Relaxed point defects in P4S5 (P21)

Each is one defect in a periodic cell, named by the atoms that it adds and removes. Nearby atoms may have rearranged, and its site needn't be the most stable one. Unless it was free, the lattice is the bulk crystal's, which may come from another functional.

One interstitial Ni atom (NiP24S30, charge -2), loosely relaxed in r2SCAN+rVV10:
55
Lattice="8.801 0 -6.1547 0 10.8898 0 10.2583 0 6.2385" pbc="T T T"
S 7.163 1.543 -4.833
S 9.952 10.633 -4.656
S 10.105 6.984 -4.336
S 13.121 8.97 -3.51
S 7.153 9.302 -3.522
P 8.396 0.127 -3.21
P 7.448 5.284 -2.693
P 13.749 5.557 -2.629
S 8.307 3.388 -2.337
S 14.402 3.583 -2.316
S 5.079 1.356 -1.902
S 11.416 1.464 -1.901
S 5.504 4.99 -1.846
S 11.824 5.437 -1.79
S 9.587 9.568 -1.555
S 2.452 6.449 -1.184
S 8.334 6.489 -1.198
S 14.884 6.694 -1.203
S 3.681 9.414 -0.754
P 10.938 10.841 -0.729
P 1.18 2.832 -0.644
S 16.212 9.859 -0.5
P 5.007 0.101 -0.429
P 17.564 0.596 -0.364
P 7.671 2.761 -0.412
P 13.815 3.1 -0.319
P 12.514 9.38 -0.054
P 5.987 4.219 -0.001
P 12.099 4.615 0.12
P 6.588 9.515 0.171
P 1.406 5.623 0.45
P 7.675 5.57 0.576
P 14.362 5.926 0.676
P 4.794 8.25 0.712
P 17.553 8.673 0.692
S 15.284 4.069 0.917
P 11.162 7.944 0.91
S 2.268 3.791 0.998
S 10.296 0.828 1.14
S 8.807 3.879 1.059
S 4.515 1.146 1.328
Ni 12.491 6.236 1.533
S 13.311 10.554 1.476
S 7.625 6.953 1.929
S 14.815 7.273 2.047
S 7.199 10.342 1.963
P 11.528 10.86 2.622
S 10.864 8.909 2.836
P 5.326 10.827 2.875
P 11.914 5.412 3.397
S 12.372 3.375 3.774
S 9.832 5.413 3.977
S 8.681 1.762 4.22
P 9.922 4.508 5.823
P 10.407 9.987 6.069

One interstitial Ni atom (NiP24S30, charge -1, atomic moments summing to 0.6 μB), loosely relaxed in r2SCAN+rVV10:
55
Lattice="8.801 0 -6.1547 0 10.8898 0 10.2583 0 6.2385" pbc="T T T"
S 7.076 1.404 -4.885
S 9.901 10.676 -4.592
S 10.197 7.11 -4.472
S 7.169 9.214 -3.601
P 8.12 0.187 -3.474
P 7.453 5.246 -2.753
P 13.723 5.513 -2.643
S 8.209 3.324 -2.31
S 14.353 3.53 -2.268
S 11.713 5.318 -2.058
S 11.224 1.074 -1.923
S 4.882 1.534 -1.868
S 5.481 5.091 -1.92
S 2.308 6.491 -1.402
S 8.372 6.421 -1.254
S 14.669 6.67 -1.135
P 1.179 2.913 -0.676
S 3.697 9.472 -0.743
S 16.361 9.641 -0.631
P 17.638 0.394 -0.46
S 10.18 9.021 -0.545
P 4.948 0.221 -0.442
P 7.479 2.777 -0.387
P 11.286 10.798 -0.378
P 13.606 3.073 -0.331
P 11.763 4.413 -0.169
P 0.274 9.885 -0.158
P 5.887 4.341 -0.05
P 6.634 9.709 0.036
P 1.416 5.715 0.338
P 13.06 9.597 0.257
P 7.638 5.608 0.544
P 4.945 8.317 0.619
P 17.694 8.488 0.638
P 14.063 6.031 0.83
S 2.331 3.902 0.882
S 14.901 4.076 1.024
P 11.483 8.118 0.974
S 8.619 3.851 1.109
S 10.706 1.04 1.294
Ni 11.983 6.055 1.266
S 4.526 1.213 1.36
S 7.686 7.045 1.845
S 7.306 10.493 1.824
S 15.088 7.303 1.943
S 13.618 10.624 1.953
S 4.516 8.991 2.584
S 10.928 8.989 2.836
P 5.452 10.874 2.826
P 11.708 0.058 2.879
P 11.637 5.413 3.244
S 12.21 3.413 3.658
S 9.614 5.381 4.026
S 8.68 1.667 4.236
P 9.893 4.548 5.884

One interstitial Ni atom (NiP24S30, charge +1, atomic moments summing to 0.8 μB), loosely relaxed in r2SCAN+rVV10:
55
Lattice="8.801 0 -6.1547 0 10.8898 0 10.2583 0 6.2385" pbc="T T T"
S 10.27 7.011 -4.48
S 9.8 10.552 -4.499
S 7.042 9.07 -3.583
P 7.98 0.065 -3.444
P 7.212 5.371 -2.844
S 8.053 3.438 -2.695
P 13.861 5.532 -2.655
S 14.034 3.483 -2.167
S 11.131 1.269 -1.914
S 4.921 1.526 -1.825
S 11.918 5.915 -1.846
S 5.447 5.119 -1.663
S 8.371 6.529 -1.484
S 15.069 6.56 -1.233
P 7.724 2.73 -0.728
P 1.372 2.797 -0.661
S 3.667 9.455 -0.719
S 16.342 9.481 -0.652
S 9.996 9.233 -0.55
P 11.203 0.061 -0.407
P 4.95 0.193 -0.413
P 17.616 0.233 -0.442
P 13.329 3.22 -0.179
P 0.24 9.725 -0.078
P 18.775 4.233 0.014
P 6.22 4.252 0.048
P 6.585 9.63 0.047
P 12.24 5.259 0.075
P 12.932 9.63 0.167
P 8.067 5.5 0.3
P 1.424 5.621 0.331
S 9.224 3.801 0.501
P 14.283 5.963 0.615
P 4.855 8.285 0.65
S 2.647 3.952 0.664
P 17.634 8.352 0.678
P 11.237 8.32 0.94
S 14.88 4.015 1.102
S 10.684 1.132 1.319
S 17.22 1.241 1.346
S 4.561 1.172 1.399
Ni 10.766 6.2 1.422
S 8.478 6.791 1.753
S 7.312 10.363 1.829
S 13.596 10.628 1.846
S 14.524 7.278 2
S 4.47 8.966 2.62
P 11.743 0.151 2.855
S 10.868 9.111 2.852
P 5.479 10.814 2.853
P 11.103 5.301 3.386
S 12.034 3.422 3.579
S 8.768 1.517 4.26
S 9.263 5.003 4.396
S 12.155 6.538 4.731

One interstitial Ni atom (NiP24S30, charge +3, atomic moments summing to 0.9 μB), loosely relaxed in r2SCAN+rVV10:
55
Lattice="8.801 0 -6.1547 0 10.8898 0 10.2583 0 6.2385" pbc="T T T"
S 6.981 1.185 -4.78
S 9.902 10.643 -4.559
S 10.516 6.991 -4.304
S 7.272 9.007 -3.492
P 8.129 0.049 -3.396
P 13.46 5.359 -2.868
P 7.592 5.437 -2.661
S 14.548 3.503 -2.544
S 8.112 3.377 -2.377
S 11.392 1.551 -2.006
S 5.615 5.506 -1.927
S 5.189 1.775 -1.832
S 11.705 5.069 -1.749
S 14.771 6.396 -1.494
S 2.108 6.571 -1.366
S 8.668 6.317 -1.026
S 3.769 9.67 -0.956
S 10.118 9.433 -0.932
P 6.935 2.653 -0.785
P 11.312 0.226 -0.58
P 0.941 2.925 -0.631
P 14.033 2.779 -0.524
S 16.397 9.353 -0.502
P 17.558 0.2 -0.358
P 5.073 0.266 -0.404
P 5.867 4.505 -0.115
P 0.31 9.802 -0.115
P 12.42 4.261 0.025
P 6.703 9.718 0.006
P 12.993 9.762 -0.014
P 18.631 4.6 0.138
P 14.174 5.553 0.487
P 1.501 5.677 0.451
P 11.309 8.344 0.524
P 4.875 8.416 0.478
P 7.736 5.469 0.622
S 2.402 3.817 0.738
S 15.323 3.851 0.841
P 17.833 8.335 0.76
S 10.71 1.198 1.18
S 4.609 1.267 1.338
S 14.241 7.029 1.713
S 8.555 4.021 1.821
S 7.335 10.413 1.843
S 13.561 10.598 1.789
S 7.545 6.913 2.011
S 4.402 9.048 2.439
S 10.802 9.012 2.471
P 11.647 0.054 2.697
P 5.471 10.838 2.807
Ni 7.464 5.133 3.435
P 11.217 5.575 3.399
S 11.679 3.537 3.632
S 8.472 1.503 4.367
S 9.351 5.701 4.577
